Relaxed point defects in GaGeS (R-3m)

Each is one defect in a periodic cell, named by the atoms that it adds and removes. Nearby atoms may have rearranged, and its site needn't be the most stable one. Unless it was free, the lattice is the bulk crystal's, which may come from another functional.

One interstitial Ga atom (Ga17Ge16S16, charge -2, atomic moments summing to 0.5 μB), relaxed in r2SCAN+rVV10:
49
Lattice="1.8826 -9.7825 0 -9.4132 -3.2608 0 0 -4.3478 -10.8158" pbc="T T T"
Ge -3.815 -6.556 -10.49
Ge -5.675 -16.283 -10.363
Ge -0.153 -13.159 -10.443
Ge -7.642 -13.076 -10.377
Ge -3.81 -12.995 -10.414
Ge -5.7 -9.824 -10.443
Ge -0.039 -6.461 -10.38
Ge -1.928 -9.766 -10.349
Ga -0.764 -12.878 -8.104
Ga -1.756 -10.662 -8.063
Ga -3.689 -6.513 -8.076
Ga -4.005 -13.073 -7.981
Ga -7.671 -12.926 -7.955
Ga -5.609 -9.765 -8.029
Ga -7.448 -6.612 -7.943
Ga -0.039 -6.441 -7.927
S -7.452 -10.788 -7.107
S -5.493 -7.638 -7.106
S -5.861 -14.202 -7.033
S -3.876 -10.939 -6.99
S -1.904 -7.288 -6.984
S -4.169 -4.5 -7.022
S -8.858 -7.86 -6.693
S -0.083 -9.908 -6.636
Ga 0.859 -12.438 -6.358
S -3.862 -6.516 -3.984
S -1.904 -3.265 -4.012
S -7.539 -12.997 -3.907
S -3.82 -13.003 -3.917
S -5.729 -9.767 -3.907
S -1.964 -9.77 -3.933
S -7.557 -6.467 -3.9
S -0.024 -6.504 -3.873
Ga -0.029 -10.836 -3.027
Ga -1.97 -7.575 -2.989
Ga -3.844 -4.38 -2.969
Ga -7.573 -10.856 -2.85
Ga -3.831 -10.831 -2.925
Ga -5.698 -7.593 -2.938
Ga -7.56 -4.308 -2.915
Ga -0.014 -4.325 -2.919
Ge -1.938 -7.557 -0.597
Ge -1.934 -1.152 -0.632
Ge -3.816 -10.829 -0.512
Ge -5.752 -7.661 -0.522
Ge -3.814 -4.4 -0.55
Ge -7.562 -4.314 -0.506
Ge -0.072 -4.299 -0.485
Ge -7.643 -10.933 -0.416

One interstitial Ge atom (Ga16Ge17S16, charge -2), loosely relaxed in r2SCAN+rVV10:
49
Lattice="1.8826 -9.7825 0 -9.4132 -3.2608 0 0 -4.3478 -10.8158" pbc="T T T"
Ge -1.86 -9.771 -10.561
Ge -7.552 -13.041 -10.477
Ge -3.726 -13.063 -10.45
Ge 0.003 -6.613 -10.436
Ge -3.738 -6.523 -10.421
Ge -5.567 -16.325 -10.322
Ge -0.042 -12.93 -10.345
Ge -5.682 -9.841 -10.278
Ga -1.841 -9.808 -8.121
Ga -7.511 -13.085 -8.041
Ga -3.739 -13.076 -8.039
Ga -0.021 -13.006 -7.971
Ga 0.016 -6.65 -7.973
Ga -3.728 -6.543 -8.003
Ga -5.662 -9.847 -7.89
Ga -7.421 -6.539 -7.888
S -5.595 -14.105 -7.056
S -3.698 -10.909 -7.081
S -1.894 -7.721 -7.066
Ge 0.034 -4.401 -7.121
S -7.498 -11.005 -6.969
S -0.016 -10.81 -7.041
S -5.52 -7.662 -6.971
S -3.811 -4.363 -7.037
S -0.918 -3.875 -5.181
S -3.848 -13.019 -3.957
S -1.893 -9.739 -3.97
S -3.694 -6.475 -3.974
S -7.487 -13.119 -3.88
S -5.604 -9.778 -3.863
S 0.163 -6.749 -3.916
S -7.273 -6.474 -3.917
Ga 0.137 -4.415 -3.247
Ga -3.711 -10.874 -2.956
Ga -1.837 -7.58 -3.017
Ga -7.43 -10.988 -2.86
Ga -5.498 -7.581 -2.915
Ga -7.507 -4.378 -2.874
Ga -4.03 -4.393 -2.851
Ga -0.06 -10.625 -2.791
S -2.203 -3.086 -2.775
Ge 0.024 -4.362 -0.766
Ge -1.884 -7.609 -0.623
Ge -3.741 -10.892 -0.544
Ge -5.62 -7.617 -0.497
Ge -7.475 -10.917 -0.443
Ge -7.52 -4.37 -0.444
Ge -3.869 -4.386 -0.443
Ge -1.852 -0.98 -0.382

One interstitial Ge atom (Ga16Ge17S16, charge -4), loosely relaxed in r2SCAN+rVV10:
49
Lattice="1.8826 -9.7825 0 -9.4132 -3.2608 0 0 -4.3478 -10.8158" pbc="T T T"
Ge 0.037 -13.215 -10.56
Ge -3.656 -6.546 -10.59
Ge -0.008 -6.539 -10.617
Ge -5.531 -9.812 -10.456
Ge -5.626 -16.388 -10.356
Ge -3.706 -13.058 -10.44
Ge -7.378 -13.03 -10.444
Ge -1.765 -9.725 -9.935
Ga -0.028 -6.548 -8.173
Ga 0.069 -13.229 -8.117
Ga -3.664 -6.478 -8.136
Ga -7.369 -13.078 -8.027
Ga -3.799 -13.107 -8.023
Ga -5.658 -9.931 -8.041
Ga -7.502 -6.628 -7.96
Ge -0.027 -10.901 -7.662
Ga -2.348 -9.584 -7.422
S -5.53 -7.695 -7.163
S -7.603 -10.872 -7.148
S 0.095 -4.491 -7.069
S -3.787 -4.379 -7.122
S -5.537 -14.285 -7.026
S -1.823 -7.136 -6.925
S -4.272 -11.267 -6.799
S -0.835 -10.468 -5.614
S -7.252 -12.929 -3.977
S -3.775 -6.385 -3.967
S -1.782 -3.563 -3.999
S -3.657 -12.921 -3.947
S -5.759 -9.709 -3.942
S -7.465 -6.451 -3.948
S -0.004 -6.608 -3.841
Ga 0.016 -10.907 -3.477
S -2.268 -9.472 -3.441
Ga -5.598 -7.526 -3.034
Ga -7.369 -4.272 -2.986
Ga -7.515 -10.883 -2.898
Ga -3.968 -10.806 -2.855
Ga 0.046 -4.441 -2.885
Ga -3.715 -4.283 -2.909
Ga -2.006 -7.35 -2.704
Ge -1.847 -1.134 -0.957
Ge -5.548 -7.613 -0.642
Ge -7.436 -4.393 -0.567
Ge -7.484 -10.897 -0.483
Ge -3.784 -10.923 -0.473
Ge 0.02 -4.459 -0.466
Ge -3.561 -4.448 -0.506
Ge -1.811 -7.46 -0.306

One interstitial Ge atom (Ga16Ge17S16, charge -3, atomic moments summing to 0.5 μB), loosely relaxed in r2SCAN+rVV10:
49
Lattice="1.8826 -9.7825 0 -9.4132 -3.2608 0 0 -4.3478 -10.8158" pbc="T T T"
Ge -3.695 -6.508 -10.568
Ge 0.01 -13.192 -10.509
Ge -5.616 -9.798 -10.476
Ge -0.044 -6.502 -10.496
Ge -7.441 -13.034 -10.388
Ge -3.742 -13.031 -10.411
Ge -1.919 -9.676 -10.362
Ge -5.671 -16.349 -10.313
Ga 0.094 -13.292 -8.076
Ga -5.581 -9.851 -8.059
Ga 0.092 -6.671 -8.064
Ga -3.676 -6.549 -8.132
Ga -7.315 -13.053 -7.965
Ga -3.682 -13.07 -8.001
Ga -1.818 -9.772 -7.975
Ga -7.511 -6.617 -7.918
Ge 0.178 -11.022 -7.336
S -3.752 -10.894 -7.068
S -5.557 -7.683 -7.111
S -1.862 -7.56 -7.057
S -3.72 -4.453 -7.087
S -5.47 -14.211 -6.994
S -7.373 -10.907 -7.009
S 0.095 -4.569 -7.009
S -0.854 -10.478 -5.459
S -3.855 -6.366 -3.999
S -1.767 -3.489 -3.999
S -7.318 -12.965 -3.948
S -3.74 -12.88 -3.948
S -5.829 -9.733 -3.925
S -0.047 -6.609 -3.857
S -7.539 -6.475 -3.881
S -2.408 -9.448 -3.487
Ga -0.008 -10.875 -3.376
Ga -5.633 -7.558 -3.011
Ga -3.763 -4.231 -3.04
Ga -7.586 -10.899 -2.882
Ga 0.021 -4.44 -2.9
Ga -7.438 -4.266 -2.941
Ga -4.055 -10.783 -2.804
Ga -2.074 -7.351 -2.774
Ge -1.857 -1.13 -0.886
Ge -5.604 -7.619 -0.603
Ge -3.765 -4.343 -0.645
Ge -7.528 -10.884 -0.462
Ge -7.518 -4.351 -0.525
Ge 0.041 -4.372 -0.487
Ge -3.825 -10.892 -0.424
Ge -1.846 -7.524 -0.391

One interstitial Ge atom (Ga16Ge17S16, charge -5, atomic moments summing to 0.6 μB), loosely relaxed in r2SCAN+rVV10:
49
Lattice="1.8826 -9.7825 0 -9.4132 -3.2608 0 0 -4.3478 -10.8158" pbc="T T T"
Ge -3.58 -6.622 -10.569
Ge -0.002 -6.529 -10.632
Ge 0.052 -13.296 -10.541
Ge -7.362 -13.02 -10.48
Ge -5.449 -9.799 -10.481
Ge -3.685 -13.079 -10.414
Ge -5.585 -16.385 -10.331
Ge -1.605 -9.837 -9.723
Ga -0.022 -6.531 -8.185
Ga 0.027 -13.31 -8.092
Ga -7.377 -13.058 -8.065
Ga -5.638 -9.909 -8.06
Ga -3.689 -6.591 -8.112
Ga -3.833 -13.139 -8.006
Ga -7.518 -6.635 -7.928
Ge -0.033 -10.942 -7.834
Ga -2.652 -9.383 -7.366
S -7.611 -10.867 -7.182
S -5.593 -7.718 -7.088
S -3.847 -4.436 -7.126
S -5.603 -14.28 -7.019
S 0.097 -4.485 -7.047
S -1.796 -7.049 -6.869
S -4.339 -11.303 -6.777
S -0.981 -10.367 -5.902
S -1.784 -3.57 -4.085
S -7.191 -12.865 -4.004
S -3.646 -12.879 -3.961
S -3.774 -6.37 -3.967
S -5.761 -9.703 -3.893
S -7.493 -6.444 -3.878
S 0.004 -6.624 -3.792
Ga -0.012 -10.837 -3.641
S -2.304 -9.412 -3.531
Ga -5.571 -7.517 -3.025
Ga -7.352 -4.223 -2.973
Ga -0.012 -4.439 -2.882
Ga -3.7 -4.233 -2.914
Ga -7.497 -10.89 -2.844
Ga -3.941 -10.786 -2.833
Ga -2.014 -7.318 -2.662
Ge -1.847 -1.168 -1.029
Ge -5.509 -7.619 -0.637
Ge -3.399 -4.527 -0.523
Ge 0.003 -4.466 -0.451
Ge -7.396 -4.394 -0.549
Ge -3.707 -10.957 -0.446
Ge -7.474 -10.926 -0.433
Ge -1.768 -7.487 -0.256

One interstitial S atom (Ga16Ge16S17, charge +2), loosely relaxed in r2SCAN+rVV10:
49
Lattice="1.8826 -9.7825 0 -9.4132 -3.2608 0 0 -4.3478 -10.8158" pbc="T T T"
Ge -4.011 -13.081 -10.372
Ge -5.591 -16.203 -10.332
Ge -7.791 -13.171 -10.261
Ge -5.763 -9.932 -10.321
Ge -3.738 -6.758 -10.325
Ge 0.041 -6.383 -10.319
Ge 0.267 -13.309 -10.124
Ge -1.768 -9.354 -9.981
S -1.317 -11.656 -9.772
Ga -3.741 -13.03 -7.943
Ga -5.665 -9.83 -7.896
Ga -3.753 -6.608 -7.862
Ga -7.497 -6.521 -7.887
Ga 0.039 -6.517 -7.854
Ga -7.556 -13.112 -7.834
Ga 0.133 -13.185 -7.675
Ga -1.869 -9.718 -7.541
S -3.783 -4.412 -6.984
S -5.627 -14.14 -6.931
S -7.529 -10.934 -6.922
S -3.777 -10.897 -6.895
S -5.635 -7.668 -6.939
S 0.026 -10.953 -6.787
S -1.847 -7.497 -6.754
S 0.157 -4.411 -6.767
S -3.865 -6.523 -3.975
S -7.524 -13.034 -3.876
S -3.74 -13.028 -3.878
S -5.637 -9.8 -3.87
S -1.86 -9.72 -3.9
S -7.542 -6.466 -3.883
S 0.069 -6.457 -3.913
S -1.893 -3.252 -3.891
Ga -1.857 -7.501 -3.121
Ga 0.009 -10.844 -2.955
Ga -3.764 -4.379 -2.98
Ga -7.511 -10.876 -2.925
Ga -3.736 -10.858 -2.938
Ga -5.708 -7.622 -2.907
Ga -7.512 -4.316 -2.89
Ga 0.007 -4.298 -2.943
Ge -2.616 -7.198 -0.809
Ge -7.548 -10.931 -0.503
Ge -3.624 -10.896 -0.51
Ge -5.945 -7.762 -0.47
Ge -3.785 -4.732 -0.543
Ge -7.475 -4.246 -0.459
Ge 0.013 -4.207 -0.506
Ge -1.975 -1.201 -0.525

One interstitial S atom (Ga16Ge16S17, charge +4), relaxed in r2SCAN+rVV10:
49
Lattice="1.8826 -9.7825 0 -9.4132 -3.2608 0 0 -4.3478 -10.8158" pbc="T T T"
S -1.863 -11.963 -10.636
Ge -5.677 -16.248 -10.294
Ge -3.7 -6.548 -10.269
Ge 0.01 -6.502 -10.284
Ge -7.465 -13.045 -10.241
Ge -5.611 -9.749 -10.24
Ge 0.132 -13.096 -10.123
Ge -1.83 -9.663 -10.147
Ge -3.859 -13.107 -9.932
Ga 0.125 -6.462 -7.851
Ga -7.48 -13.03 -7.799
Ga -5.62 -9.778 -7.81
Ga -7.514 -6.482 -7.837
Ga -3.843 -6.49 -7.833
Ga 0.065 -13.066 -7.691
Ga -1.854 -9.88 -7.717
Ga -3.779 -13.059 -7.472
S -7.488 -10.867 -6.854
S -5.646 -7.601 -6.863
S -1.853 -7.588 -6.862
S 0.052 -10.872 -6.809
S -3.725 -4.381 -6.779
S 0.081 -4.353 -6.817
S -5.677 -14.161 -6.733
S -3.755 -10.846 -6.748
Ga -1.798 -7.516 -4.498
S 0.133 -6.412 -3.963
S -3.786 -6.453 -3.876
S -3.727 -13.067 -3.816
S -7.48 -13.027 -3.818
S -5.66 -9.782 -3.8
S -1.831 -9.756 -3.81
S -7.559 -6.478 -3.809
S -1.851 -3.193 -3.819
Ga -7.565 -10.896 -2.863
Ga -3.8 -10.94 -2.924
Ga -5.747 -7.601 -2.9
Ga 0.103 -10.821 -2.833
Ga -7.496 -4.334 -2.798
Ga -3.677 -4.281 -2.843
Ga -0.021 -4.314 -2.847
Ge -3.187 -8.37 -1.742
Ge -3.696 -10.862 -0.415
Ge -7.573 -10.816 -0.442
Ge -5.586 -7.557 -0.395
Ge -3.731 -4.381 -0.413
Ge 0.072 -4.355 -0.408
Ge -7.492 -4.32 -0.373
Ge -1.882 -1.057 -0.405

One interstitial S atom (Ga16Ge16S17, charge -2), loosely relaxed in r2SCAN+rVV10:
49
Lattice="1.8826 -9.7825 0 -9.4132 -3.2608 0 0 -4.3478 -10.8158" pbc="T T T"
Ge -5.735 -9.761 -10.49
Ge -7.454 -12.991 -10.41
Ge -3.8 -6.65 -10.419
Ge -5.705 -16.304 -10.327
Ge -0.067 -6.523 -10.329
Ge -3.725 -13.043 -10.221
Ge -0.067 -13.046 -10.199
Ge -1.9 -9.862 -10.224
Ga -5.954 -9.659 -8.102
Ga -7.224 -12.864 -8.021
Ga -3.808 -6.938 -8.024
Ga -7.622 -6.456 -7.897
Ga -0.144 -6.549 -7.901
Ga -1.839 -10.06 -7.755
Ga -3.537 -13.023 -7.74
Ga -0.165 -13.004 -7.72
S -4.225 -10.656 -7.176
S 0.492 -10.677 -7.152
S -3.727 -4.955 -7.103
S -7.636 -10.774 -7
S -1.893 -7.831 -6.961
S -5.826 -7.644 -7.003
S -5.509 -14.081 -6.946
S -0.08 -4.351 -6.942
S -1.869 -12.009 -6.452
S -3.747 -6.556 -3.963
S -7.601 -12.994 -3.879
S -3.79 -13.052 -3.791
S -5.692 -9.813 -3.824
S -1.928 -9.776 -3.835
S -7.55 -6.526 -3.788
S -0.024 -6.5 -3.818
S -1.876 -3.242 -3.819
Ga -5.592 -7.619 -2.909
Ga -1.912 -7.609 -2.868
Ga -3.752 -4.413 -2.922
Ga -7.617 -4.314 -2.904
Ga -7.578 -10.868 -2.805
Ga -3.798 -10.864 -2.817
Ga -0.036 -10.836 -2.842
Ga -0.032 -4.343 -2.797
Ge -5.561 -7.618 -0.507
Ge -1.891 -7.632 -0.452
Ge -3.742 -4.456 -0.517
Ge -7.64 -4.323 -0.511
Ge -7.611 -10.87 -0.373
Ge -3.796 -10.865 -0.382
Ge -0.043 -4.375 -0.368
Ge -1.947 -1.066 -0.405

One interstitial S atom (Ga16Ge16S17, charge -4), loosely relaxed in r2SCAN+rVV10:
49
Lattice="1.8826 -9.7825 0 -9.4132 -3.2608 0 0 -4.3478 -10.8158" pbc="T T T"
Ge -3.643 -6.525 -10.553
Ge -5.713 -9.72 -10.463
Ge -0.186 -6.44 -10.49
Ge -7.412 -12.952 -10.382
Ge -5.667 -16.3 -10.337
Ge -0.036 -13.152 -10.278
Ge -3.702 -13.041 -10.211
Ge -1.887 -9.865 -10.213
Ga -3.752 -6.859 -8.154
Ga -5.921 -9.642 -8.09
Ga -7.15 -12.818 -8.007
Ga -0.152 -6.516 -8.049
Ga -7.573 -6.459 -7.926
Ga -0.156 -13.033 -7.797
Ga -1.874 -10.038 -7.76
Ga -3.503 -13.022 -7.737
S 0.54 -10.653 -7.213
S -4.23 -10.683 -7.128
S -3.713 -4.94 -7.086
S -7.659 -10.715 -7.05
S -1.879 -7.786 -7.018
S -5.746 -7.611 -7.041
S -0.04 -4.345 -6.995
S -5.467 -14.095 -6.935
S -1.795 -11.979 -6.447
Ga 0 -10.867 -4.266
S -7.093 -12.727 -4.064
S -2.355 -9.521 -4.01
S -1.816 -3.744 -3.952
S -3.833 -6.495 -3.931
S -5.777 -9.715 -3.762
S 0.005 -6.654 -3.768
S -3.648 -13.003 -3.728
S -7.561 -6.516 -3.725
Ga -5.598 -7.578 -2.889
Ga -2.004 -7.605 -2.866
Ga -3.684 -4.432 -2.873
Ga -7.507 -4.23 -2.915
Ga -7.536 -10.92 -2.756
Ga -3.842 -10.755 -2.833
Ga -0.023 -4.491 -2.784
Ge -0.03 -10.755 -0.949
Ge -5.52 -7.575 -0.491
Ge -3.718 -4.404 -0.482
Ge -7.628 -4.325 -0.524
Ge -3.766 -10.858 -0.401
Ge -1.864 -7.633 -0.446
Ge -7.594 -10.847 -0.33
Ge -0.021 -4.366 -0.347

One interstitial S atom (Ga16Ge16S17, charge +1, atomic moments summing to 0.6 μB), loosely relaxed in r2SCAN+rVV10:
49
Lattice="1.8826 -9.7825 0 -9.4132 -3.2608 0 0 -4.3478 -10.8158" pbc="T T T"
Ge -3.963 -13.112 -10.452
Ge -5.609 -16.23 -10.344
Ge -7.766 -13.138 -10.266
Ge -5.732 -9.922 -10.331
Ge -3.766 -6.774 -10.323
Ge 0.005 -6.381 -10.322
Ge 0.236 -13.236 -10.136
Ge -1.771 -9.332 -9.905
S -1.382 -11.621 -9.838
Ga -3.697 -13.001 -8.022
Ga -5.656 -9.81 -7.909
Ga -3.743 -6.552 -7.873
Ga -7.493 -6.506 -7.903
Ga 0.026 -6.493 -7.856
Ga -7.544 -13.094 -7.849
Ga 0.141 -13.149 -7.7
Ga -1.837 -9.654 -7.492
S -5.598 -14.112 -6.976
S -3.766 -4.36 -6.972
S -7.529 -10.912 -6.935
S -3.764 -10.879 -6.924
S -5.633 -7.643 -6.948
S 0.05 -10.932 -6.781
S 0.159 -4.383 -6.775
S -1.848 -7.434 -6.703
S -1.866 -9.835 -3.975
S -3.866 -6.546 -3.96
S -3.756 -13.069 -3.873
S -5.631 -9.813 -3.853
S -7.568 -6.499 -3.852
S 0.085 -6.479 -3.914
S -1.898 -3.27 -3.867
S -7.527 -13.055 -3.844
Ga -1.825 -7.623 -3.14
Ga -7.508 -10.884 -2.908
Ga -3.734 -10.903 -2.931
Ga -0.007 -10.868 -2.919
Ga -5.701 -7.625 -2.891
Ga -3.769 -4.408 -2.938
Ga -7.514 -4.347 -2.866
Ga -0.024 -4.336 -2.902
Ge -2.652 -7.206 -0.926
Ge -7.551 -10.903 -0.491
Ge -3.657 -10.942 -0.504
Ge -5.916 -7.751 -0.46
Ge -3.722 -4.76 -0.507
Ge -0.014 -4.215 -0.467
Ge -2.022 -1.152 -0.483
Ge -7.489 -4.276 -0.442

One interstitial S atom (Ga16Ge16S17, charge +3, atomic moments summing to 0.5 μB), loosely relaxed in r2SCAN+rVV10:
49
Lattice="1.8826 -9.7825 0 -9.4132 -3.2608 0 0 -4.3478 -10.8158" pbc="T T T"
S -1.847 -11.872 -10.654
Ge -5.679 -16.219 -10.317
Ge -5.629 -9.76 -10.25
Ge -3.684 -6.573 -10.253
Ge -0.026 -6.449 -10.295
Ge -7.461 -13.006 -10.24
Ge 0.085 -13.046 -10.107
Ge -1.836 -9.627 -10.085
Ge -3.804 -13.026 -9.965
Ga -7.504 -6.464 -7.854
Ga 0.109 -6.437 -7.86
Ga -7.5 -13.027 -7.806
Ga -5.629 -9.776 -7.826
Ga -3.837 -6.47 -7.82
Ga 0.065 -13.051 -7.686
Ga -1.859 -9.844 -7.672
Ga -3.775 -13.052 -7.535
S -7.509 -10.854 -6.866
S -5.649 -7.593 -6.874
S -5.674 -14.145 -6.752
S 0.05 -10.867 -6.778
S -1.863 -7.555 -6.821
S -3.725 -4.355 -6.773
S 0.091 -4.329 -6.816
S -3.772 -10.842 -6.749
Ga -1.845 -7.497 -4.455
S -3.846 -6.418 -3.959
S -5.76 -9.8 -3.855
S -1.821 -9.83 -3.943
S 0.093 -6.415 -3.913
S -3.744 -13.092 -3.792
S -7.485 -13.031 -3.813
S -1.839 -3.218 -3.815
S -7.508 -6.53 -3.744
Ga -3.939 -10.957 -2.957
Ga 0.095 -10.834 -2.855
Ga -7.605 -10.902 -2.848
Ga -5.583 -7.668 -2.834
Ga -7.507 -4.385 -2.794
Ga -3.668 -4.311 -2.836
Ga 0.004 -4.3 -2.806
Ge -2.872 -8.778 -1.851
Ge -7.597 -10.79 -0.425
Ge -3.654 -10.832 -0.356
Ge -5.557 -7.577 -0.384
Ge -3.733 -4.399 -0.403
Ge -7.5 -4.299 -0.371
Ge 0.053 -4.323 -0.367
Ge -1.933 -1 -0.42

One interstitial S atom (Ga16Ge16S17, charge -3, atomic moments summing to 0.7 μB), loosely relaxed in r2SCAN+rVV10:
49
Lattice="1.8826 -9.7825 0 -9.4132 -3.2608 0 0 -4.3478 -10.8158" pbc="T T T"
Ge -5.714 -9.718 -10.485
Ge -3.648 -6.545 -10.541
Ge -0.171 -6.436 -10.462
Ge -5.667 -16.289 -10.368
Ge -0.033 -13.148 -10.274
Ge -7.467 -12.99 -10.31
Ge -3.707 -13.041 -10.256
Ge -1.877 -9.86 -10.25
Ga -5.93 -9.622 -8.112
Ga -3.762 -6.875 -8.147
Ga -0.133 -6.534 -8.027
Ga -7.22 -12.846 -7.905
Ga -7.579 -6.462 -7.948
Ga -0.168 -13.081 -7.792
Ga -3.528 -13.048 -7.788
Ga -1.922 -10.036 -7.786
S -4.251 -10.67 -7.163
S -3.709 -4.96 -7.089
S -7.632 -10.703 -7.027
S -1.886 -7.797 -7.025
S -5.766 -7.607 -7.045
S -0.039 -4.358 -6.995
S -5.463 -14.105 -6.946
S 0.528 -10.64 -6.948
S -1.848 -11.993 -6.552
Ga 0.068 -10.817 -4.182
S -7.218 -12.765 -4.046
S -2.154 -9.608 -4.022
S -1.834 -3.553 -3.95
S -3.801 -6.543 -3.906
S -3.688 -13.018 -3.784
S -5.708 -9.73 -3.797
S 0.007 -6.566 -3.812
S -7.545 -6.508 -3.767
Ga -3.776 -10.795 -2.854
Ga -5.61 -7.597 -2.854
Ga -1.926 -7.614 -2.875
Ga -3.706 -4.425 -2.906
Ga -7.53 -4.255 -2.918
Ga -7.533 -10.849 -2.782
Ga -0.013 -4.407 -2.799
Ge -0.027 -10.769 -0.894
Ge -1.849 -7.639 -0.456
Ge -3.718 -4.407 -0.508
Ge -7.633 -4.322 -0.53
Ge -7.602 -10.851 -0.35
Ge -3.745 -10.866 -0.419
Ge -5.584 -7.597 -0.446
Ge -0.015 -4.344 -0.355

Ga in place of one Ge atom (Ga17Ge15S16, charge -3), loosely relaxed in r2SCAN+rVV10:
48
Lattice="1.8826 -9.7825 0 -9.4132 -3.2608 0 0 -4.3478 -10.8158" pbc="T T T"
Ge -3.785 -13.136 -10.35
Ge 0.039 -13.061 -10.373
Ge -7.533 -13.041 -10.411
Ge -1.872 -9.862 -10.411
Ge -5.63 -9.809 -10.385
Ge -3.709 -6.55 -10.407
Ge -5.659 -16.408 -10.334
Ge -0.015 -6.682 -10.266
Ga -7.499 -13.085 -7.996
Ga 0.029 -13.09 -7.953
Ga -5.628 -9.865 -7.965
Ga -1.899 -9.848 -7.995
Ga -3.735 -6.599 -7.985
Ga -3.785 -13.121 -7.929
Ga -7.537 -6.582 -7.911
Ga -0.011 -6.548 -7.887
S -7.514 -10.918 -6.966
S 0.015 -10.907 -7.003
S -5.614 -7.683 -6.987
S -3.753 -4.418 -6.997
S -5.638 -14.194 -6.924
S -3.761 -10.971 -6.937
S -1.902 -7.698 -6.943
S -0.001 -4.368 -6.89
S -7.305 -6.592 -4.062
S -7.548 -12.908 -3.969
S -2.065 -3.24 -3.978
S -3.884 -13.11 -3.756
S -5.63 -9.81 -3.822
S -1.897 -9.849 -3.779
S -0.029 -6.588 -3.818
S -3.701 -6.547 -3.826
Ga -3.77 -10.954 -2.878
Ga 0.168 -10.937 -2.905
Ga -7.599 -10.824 -2.915
Ga -1.796 -7.659 -2.884
Ga -5.609 -7.612 -2.929
Ga -7.903 -4.57 -2.85
Ga -3.82 -4.349 -2.927
Ga 0.003 -3.363 -2.678
Ge -7.478 -10.884 -0.474
Ge -1.908 -7.706 -0.454
Ge -5.619 -7.64 -0.492
Ga -0.019 -4.456 -0.548
Ge -3.742 -4.388 -0.496
Ge -1.791 -1.112 -0.458
Ge -3.782 -10.964 -0.448
Ge -7.593 -4.452 -0.419

Ga in place of one S atom (Ga17Ge16S15, charge -1), relaxed in r2SCAN+rVV10:
48
Lattice="1.8826 -9.7825 0 -9.4132 -3.2608 0 0 -4.3478 -10.8158" pbc="T T T"
Ge -7.548 -13.068 -10.37
Ge -3.767 -13.032 -10.404
Ge -5.669 -9.796 -10.355
Ge -1.902 -9.792 -10.388
Ge -3.775 -6.53 -10.367
Ge -5.618 -16.285 -10.267
Ge -0.055 -13.04 -10.302
Ge -0.009 -6.532 -10.209
Ga -3.803 -13.057 -7.984
Ga -1.934 -9.815 -7.97
Ga -7.529 -13.121 -7.946
Ga -5.658 -9.827 -7.923
Ga -3.745 -6.557 -7.94
Ga -0.102 -13.039 -7.82
Ga -7.459 -6.525 -7.789
Ga 0.002 -6.643 -7.705
Ga -0.016 -4.369 -7.075
S -5.608 -14.091 -6.964
S -3.773 -10.917 -6.984
S -0.076 -10.816 -6.978
S -3.9 -4.383 -6.972
S -7.462 -11.022 -6.937
S -5.54 -7.664 -6.948
S -1.946 -7.735 -6.945
S -7.543 -13.026 -3.854
S -5.661 -9.768 -3.862
S -1.867 -9.779 -3.864
S -7.566 -6.484 -3.862
S -3.797 -6.493 -3.901
S -1.886 -3.246 -3.866
S -3.805 -13.03 -3.846
S 0.011 -6.489 -3.843
Ga -3.759 -10.848 -2.892
Ga -5.669 -7.59 -2.907
Ga -1.906 -7.589 -2.93
Ga -3.792 -4.333 -2.902
Ga -7.519 -10.868 -2.841
Ga 0.015 -10.852 -2.843
Ga -7.567 -4.317 -2.823
Ga -0.011 -4.322 -2.847
Ge -3.776 -10.869 -0.479
Ge -5.674 -7.613 -0.481
Ge -1.886 -7.603 -0.524
Ge -3.792 -4.355 -0.476
Ge -7.542 -10.914 -0.414
Ge -7.572 -4.331 -0.384
Ge -0.013 -4.317 -0.431
Ge -1.867 -1.093 -0.408

Ga in place of one S atom (Ga17Ge16S15, charge -3), loosely relaxed in r2SCAN+rVV10:
48
Lattice="1.8826 -9.7825 0 -9.4132 -3.2608 0 0 -4.3478 -10.8158" pbc="T T T"
Ge -1.781 -9.729 -10.571
Ge -7.675 -12.99 -10.541
Ge -0.008 -6.705 -10.356
Ge -3.781 -13.051 -10.341
Ge -5.666 -9.788 -10.341
Ge -3.771 -6.53 -10.332
Ge -5.654 -16.316 -10.104
Ge -0.013 -13.069 -10.137
Ga -7.593 -13.006 -8.075
Ga -1.856 -9.729 -8.116
Ga -3.819 -13.06 -7.949
Ga -5.634 -9.81 -7.925
Ga -3.781 -6.561 -7.908
Ga -0.021 -6.455 -7.818
Ga 0.056 -13.118 -7.645
Ga -7.639 -6.599 -7.617
S -3.697 -10.867 -7.072
S -5.707 -14.016 -7.033
S -7.465 -10.948 -6.998
S -0.06 -10.747 -7.044
S -1.94 -7.703 -6.996
S -5.552 -7.687 -6.913
S -3.923 -4.395 -6.947
Ga -0.026 -4.416 -6.408
S -7.241 -6.332 -3.9
S -2.154 -3.066 -3.894
S -7.532 -13.143 -3.791
S -3.853 -12.971 -3.838
S -5.691 -9.783 -3.761
S -1.97 -9.794 -3.803
S 0.052 -6.851 -3.814
S -3.666 -6.482 -3.806
Ga 0.016 -4.364 -3.842
Ga -5.567 -7.547 -2.86
Ga -3.842 -4.269 -2.875
Ga -3.813 -10.864 -2.802
Ga -0.073 -10.833 -2.776
Ga -1.854 -7.674 -2.805
Ga -7.506 -4.325 -2.763
Ga -7.516 -11.018 -2.742
Ge -0.013 -4.306 -1.033
Ge -5.662 -7.618 -0.455
Ge -3.795 -4.353 -0.468
Ge -3.821 -10.907 -0.383
Ge -1.852 -7.657 -0.403
Ge -1.856 -1.077 -0.356
Ge -7.53 -10.931 -0.321
Ge -7.593 -4.323 -0.344
